Relaxed structures: Mg2C

Superlattices of Mg2C and Zn2C were built with (001) interfaces. Each has n planes of Mg and then n of Zn, and n was varied. Each stands free: its atoms and lattice relaxed, so the two kinds of layer share one in-plane lattice. The two pure crystals are given unstrained, in the same structure.

Mg2C (Fm-3m), relaxed in LDA (GPAW):
{"group": "Fm-3m", "cell": {"a": 5.354}, "sites": [["C", "4a", 0, 0, 0], ["Mg", "8c", 0.25, 0.25, 0.25]]}

Mg2C (Fm-3m), relaxed in TM (VASP):
{"group": "Fm-3m", "cell": {"a": 5.406}, "sites": [["C", "4a", 0, 0, 0], ["Mg", "8c", 0.25, 0.25, 0.25]]}

MgZnC (P4/nmm), 1 + 1 superlattice, unstable to distortion according to a learned potential, relaxed in PBEsol (VASP):
{"group": "P4/nmm", "origin": 2, "cell": {"a": 3.728, "c": 5.227}, "sites": [["C", "2c", 0.25, 0.25, 0.2499], ["Mg", "2a", 0.25, 0.75, 0], ["Zn", "2b", 0.25, 0.75, 0.5]]}

MgZnC (P4/nmm), 1 + 1 superlattice, unstable to distortion according to a learned potential, relaxed in r2SCAN (VASP):
{"group": "P4/nmm", "origin": 2, "cell": {"a": 3.736, "c": 5.239}, "sites": [["C", "2c", 0.25, 0.25, 0.2468], ["Mg", "2a", 0.25, 0.75, 0], ["Zn", "2b", 0.25, 0.75, 0.5]]}

MgZnC (P4/nmm), 1 + 1 superlattice, unstable to distortion according to a learned potential, relaxed in LDA (GPAW):
{"group": "P4/nmm", "origin": 2, "cell": {"a": 3.675, "c": 5.155}, "sites": [["C", "2c", 0.25, 0.25, 0.2514], ["Mg", "2a", 0.25, 0.75, 0], ["Zn", "2b", 0.25, 0.75, 0.5]]}

MgZnC (P4/nmm), 1 + 1 superlattice, unstable to distortion according to a learned potential, relaxed in TM (VASP):
{"group": "P4/nmm", "origin": 2, "cell": {"a": 3.722, "c": 5.226}, "sites": [["C", "2c", 0.25, 0.25, 0.2476], ["Mg", "2a", 0.25, 0.75, 0], ["Zn", "2b", 0.25, 0.75, 0.5]]}

MgZnC (P4/mmm), 2 + 2 superlattice, unstable to distortion according to a learned potential, relaxed in PBEsol (VASP):
{"group": "P4/mmm", "cell": {"a": 3.732, "c": 10.481}, "sites": [["C", "1c", 0.5, 0.5, 0], ["C", "1d", 0.5, 0.5, 0.5], ["C", "2g", 0, 0, 0.2545], ["Mg", "4i", 0, 0.5, 0.1288], ["Zn", "4i", 0, 0.5, 0.3783]]}

MgZnC (P4/mmm), 2 + 2 superlattice, unstable to distortion according to a learned potential, relaxed in r2SCAN (VASP):
{"group": "P4/mmm", "cell": {"a": 3.74, "c": 10.504}, "sites": [["C", "1c", 0.5, 0.5, 0], ["C", "1d", 0.5, 0.5, 0.5], ["C", "2g", 0, 0, 0.2524], ["Mg", "4i", 0, 0.5, 0.1283], ["Zn", "4i", 0, 0.5, 0.3778]]}

MgZnC (P4/mmm), 2 + 2 superlattice, unstable to distortion according to a learned potential, relaxed in TM (VASP):
{"group": "P4/mmm", "cell": {"a": 3.723, "c": 10.458}, "sites": [["C", "1c", 0.5, 0.5, 0], ["C", "1d", 0.5, 0.5, 0.5], ["C", "2g", 0, 0, 0.2534], ["Mg", "4i", 0, 0.5, 0.1287], ["Zn", "4i", 0, 0.5, 0.3785]]}

MgZnC (P4/nmm), 3 + 3 superlattice, unstable to distortion according to a learned potential, relaxed in HSE06 (VASP):
{"group": "P4/nmm", "origin": 2, "cell": {"a": 3.746, "c": 15.819}, "sites": [["C", "2c", 0.25, 0.25, 0.2537], ["C", "2c", 0.25, 0.25, 0.5811], ["C", "2c", 0.25, 0.25, 0.9143], ["Mg", "2a", 0.25, 0.75, 0], ["Mg", "4f", 0.25, 0.75, 0.1708], ["Zn", "2b", 0.25, 0.75, 0.5], ["Zn", "4f", 0.25, 0.75, 0.337]]}

MgZnC (P4/nmm), 3 + 3 superlattice, unstable to distortion according to a learned potential, relaxed in PBEsol (VASP):
{"group": "P4/nmm", "origin": 2, "cell": {"a": 3.734, "c": 15.719}, "sites": [["C", "2c", 0.25, 0.25, 0.2557], ["C", "2c", 0.25, 0.25, 0.5802], ["C", "2c", 0.25, 0.25, 0.9134], ["Mg", "2a", 0.25, 0.75, 0], ["Mg", "4f", 0.25, 0.75, 0.172], ["Zn", "2b", 0.25, 0.75, 0.5], ["Zn", "4f", 0.25, 0.75, 0.3382]]}

MgZnC (P4/nmm), 3 + 3 superlattice, unstable to distortion according to a learned potential, relaxed in r2SCAN (VASP):
{"group": "P4/nmm", "origin": 2, "cell": {"a": 3.742, "c": 15.757}, "sites": [["C", "2c", 0.25, 0.25, 0.2539], ["C", "2c", 0.25, 0.25, 0.5807], ["C", "2c", 0.25, 0.25, 0.9139], ["Mg", "2a", 0.25, 0.75, 0], ["Mg", "4f", 0.25, 0.75, 0.1714], ["Zn", "2b", 0.25, 0.75, 0.5], ["Zn", "4f", 0.25, 0.75, 0.3376]]}

MgZnC (P4/nmm), 3 + 3 superlattice, unstable to distortion according to a learned potential, relaxed in TM (VASP):
{"group": "P4/nmm", "origin": 2, "cell": {"a": 3.73, "c": 15.702}, "sites": [["C", "2c", 0.25, 0.25, 0.2567], ["C", "2c", 0.25, 0.25, 0.5789], ["C", "2c", 0.25, 0.25, 0.9129], ["Mg", "2a", 0.25, 0.75, 0], ["Mg", "4f", 0.25, 0.75, 0.1732], ["Zn", "2b", 0.25, 0.75, 0.5], ["Zn", "4f", 0.25, 0.75, 0.3411]]}

MgZnC (P4/mmm), 4 + 4 superlattice, unstable to distortion according to a learned potential, relaxed in HSE06 (VASP):
{"group": "P4/mmm", "cell": {"a": 3.746, "c": 21.1}, "sites": [["C", "1a", 0, 0, 0], ["C", "1b", 0, 0, 0.5], ["C", "2g", 0, 0, 0.2544], ["C", "2h", 0.5, 0.5, 0.1284], ["C", "2h", 0.5, 0.5, 0.3782], ["Mg", "4i", 0, 0.5, 0.0642], ["Mg", "4i", 0, 0.5, 0.1922], ["Zn", "4i", 0, 0.5, 0.3168], ["Zn", "4i", 0, 0.5, 0.439]]}

MgZnC (P4/mmm), 4 + 4 superlattice, unstable to distortion according to a learned potential, relaxed in PBEsol (VASP):
{"group": "P4/mmm", "cell": {"a": 3.735, "c": 20.97}, "sites": [["C", "1a", 0, 0, 0], ["C", "1b", 0, 0, 0.5], ["C", "2g", 0, 0, 0.2564], ["C", "2h", 0.5, 0.5, 0.1295], ["C", "2h", 0.5, 0.5, 0.3794], ["Mg", "4i", 0, 0.5, 0.0647], ["Mg", "4i", 0, 0.5, 0.1936], ["Zn", "4i", 0, 0.5, 0.3182], ["Zn", "4i", 0, 0.5, 0.4395]]}

MgZnC (P4/mmm), 4 + 4 superlattice, unstable to distortion according to a learned potential, relaxed in r2SCAN (VASP):
{"group": "P4/mmm", "cell": {"a": 3.743, "c": 21.018}, "sites": [["C", "1a", 0, 0, 0], ["C", "1b", 0, 0, 0.5], ["C", "2g", 0, 0, 0.2548], ["C", "2h", 0.5, 0.5, 0.1289], ["C", "2h", 0.5, 0.5, 0.3787], ["Mg", "4i", 0, 0.5, 0.0644], ["Mg", "4i", 0, 0.5, 0.1929], ["Zn", "4i", 0, 0.5, 0.3175], ["Zn", "4i", 0, 0.5, 0.4393]]}

Zn2C (Fm-3m), unstable to distortion according to a learned potential, relaxed in HSE06 (VASP):
{"group": "Fm-3m", "cell": {"a": 5.181}, "sites": [["C", "4a", 0, 0, 0], ["Zn", "8c", 0.25, 0.25, 0.25]]}

Zn2C (Fm-3m), unstable to distortion according to a learned potential, relaxed in r2SCAN (VASP):
{"group": "Fm-3m", "cell": {"a": 5.164}, "sites": [["C", "4a", 0, 0, 0], ["Zn", "8c", 0.25, 0.25, 0.25]]}

Zn2C (Fm-3m), unstable to distortion according to a learned potential, relaxed in LDA (GPAW):
{"group": "Fm-3m", "cell": {"a": 5.059}, "sites": [["C", "4a", 0, 0, 0], ["Zn", "8c", 0.25, 0.25, 0.25]]}

Zn2C (Fm-3m), unstable to distortion according to a learned potential, relaxed in TM (VASP):
{"group": "Fm-3m", "cell": {"a": 5.142}, "sites": [["C", "4a", 0, 0, 0], ["Zn", "8c", 0.25, 0.25, 0.25]]}
